Relaxed structures: Fm-3m Pt(111) on R-3m KLaO2(0001)

7 cells of Pt(111) on 4 of KLaO2(0001), with [12-3] along [1-210]; the film is strained by +0.6% and +0.6% in the plane and −0.6% along its normal. The learned potential PET-MAD placed the film on the substrate, for up to three pairs of terminations. DFT then relaxed up to 6 Å on each side of the interface, with the rest of the substrate held and the rest of the film rigid, and the same atoms of each slab alone.

The interface (K12La12O24Pt42), relaxed in r2SCAN+rVV10:
90
Lattice="-7.4066 0 0 3.7033 -6.4143 0 0 0 46.08" pbc="T T F"
K -2.017 -3.305 6.873
K -3.869 -0.098 6.873
O -0.113 -4.34 8.436
O -1.964 -1.133 8.436
O -3.646 -4.242 8.631
O -5.497 -1.035 8.631
La 1.856 -5.339 9.575
La 0.004 -2.132 9.575
La -1.868 -5.351 9.815
La -3.72 -2.144 9.815
O 1.79 -3.244 10.871
O -0.061 -0.036 10.871
O 0.042 -6.388 10.95
O -1.809 -3.181 10.95
K -3.703 -4.276 12.776
K 0 -4.276 12.776
K -5.555 -1.069 12.776
K -1.852 -1.069 12.776
O -1.852 -5.345 14.661
O 1.852 -5.345 14.661
O -3.703 -2.138 14.661
O 0 -2.138 14.661
La -1.852 -3.207 15.859
La 1.852 -3.207 15.859
La -3.703 0 15.859
La 0 0 15.859
O -3.703 -4.276 17.058
O 0 -4.276 17.058
O -5.555 -1.069 17.058
O -1.852 -1.069 17.058
K -1.852 -5.345 18.942
K 1.852 -5.345 18.942
K -3.703 -2.138 18.942
K 0 -2.138 18.942
O -1.902 -3.238 20.734
O -3.752 -0.031 20.73
O -3.638 -6.378 20.836
O -5.488 -3.173 20.835
La 0.009 -4.275 21.884
La -1.843 -1.067 21.888
La -3.708 -4.282 22.168
La -5.558 -1.076 22.158
O 1.772 -5.394 23.024
O -0.072 -2.185 23.018
O -1.724 -5.276 23.2
O -3.576 -2.07 23.201
K 0.161 -6.323 24.941
K -1.639 -3.104 24.938
Pt -3.297 -5.648 27.967
Pt -0.655 -4.731 27.976
Pt 1.988 -3.818 27.966
Pt -2.781 -2.897 27.997
Pt -0.123 -1.982 27.976
Pt -4.893 -1.07 27.98
Pt -2.232 -0.154 27.988
Pt -0.112 -6.257 30.255
Pt 2.535 -5.332 30.252
Pt -2.228 -4.425 30.256
Pt 0.417 -3.505 30.25
Pt -4.351 -2.589 30.261
Pt -1.697 -1.674 30.26
Pt -6.464 -0.752 30.255
Pt -1.696 -5.949 32.486
Pt 0.949 -5.032 32.482
Pt -3.813 -4.115 32.487
Pt -1.167 -3.201 32.484
Pt -5.932 -2.282 32.486
Pt -3.284 -1.368 32.487
Pt -0.64 -0.448 32.485
Pt -3.277 -5.642 34.705
Pt -0.632 -4.726 34.705
Pt 2.013 -3.809 34.705
Pt -2.748 -2.893 34.705
Pt -0.103 -1.977 34.705
Pt -4.865 -1.06 34.705
Pt -2.219 -0.144 34.705
Pt -0.101 -6.252 36.938
Pt 2.544 -5.336 36.938
Pt -2.218 -4.42 36.938
Pt 0.427 -3.503 36.938
Pt -4.334 -2.587 36.938
Pt -1.689 -1.671 36.938
Pt -6.45 -0.754 36.938
Pt -1.687 -5.944 39.211
Pt 0.959 -5.028 39.211
Pt -3.803 -4.111 39.211
Pt -1.158 -3.195 39.211
Pt -5.919 -2.279 39.211
Pt -3.274 -1.362 39.211
Pt -0.629 -0.446 39.211

The strained slab of Fm-3m Pt(111) alone (Pt42), relaxed in r2SCAN+rVV10:
42
Lattice="-7.4066 0 0 3.7033 -6.4143 0 0 0 25.6" pbc="T T F"
Pt -3.28 -5.647 7.179
Pt -0.635 -4.73 7.179
Pt 2.01 -3.814 7.179
Pt -2.751 -2.898 7.179
Pt -0.106 -1.982 7.179
Pt -4.867 -1.065 7.179
Pt -2.222 -0.149 7.179
Pt -0.105 -6.261 9.451
Pt 2.54 -5.345 9.451
Pt -2.221 -4.428 9.451
Pt 0.424 -3.512 9.451
Pt -4.337 -2.595 9.451
Pt -1.692 -1.679 9.451
Pt -6.454 -0.763 9.451
Pt -1.692 -5.956 11.684
Pt 0.953 -5.04 11.684
Pt -3.808 -4.123 11.684
Pt -1.163 -3.207 11.684
Pt -5.925 -2.291 11.684
Pt -3.279 -1.374 11.684
Pt -0.634 -0.458 11.684
Pt -3.277 -5.65 13.915
Pt -0.632 -4.734 13.915
Pt 2.014 -3.817 13.915
Pt -2.748 -2.901 13.915
Pt -0.103 -1.985 13.915
Pt -4.864 -1.068 13.915
Pt -2.219 -0.152 13.915
Pt -0.101 -6.26 16.148
Pt 2.544 -5.344 16.148
Pt -2.217 -4.428 16.148
Pt 0.428 -3.511 16.148
Pt -4.333 -2.595 16.148
Pt -1.688 -1.679 16.148
Pt -6.449 -0.762 16.148
Pt -1.686 -5.952 18.421
Pt 0.959 -5.036 18.421
Pt -3.802 -4.119 18.421
Pt -1.157 -3.203 18.421
Pt -5.918 -2.287 18.421
Pt -3.273 -1.37 18.421
Pt -0.628 -0.454 18.421
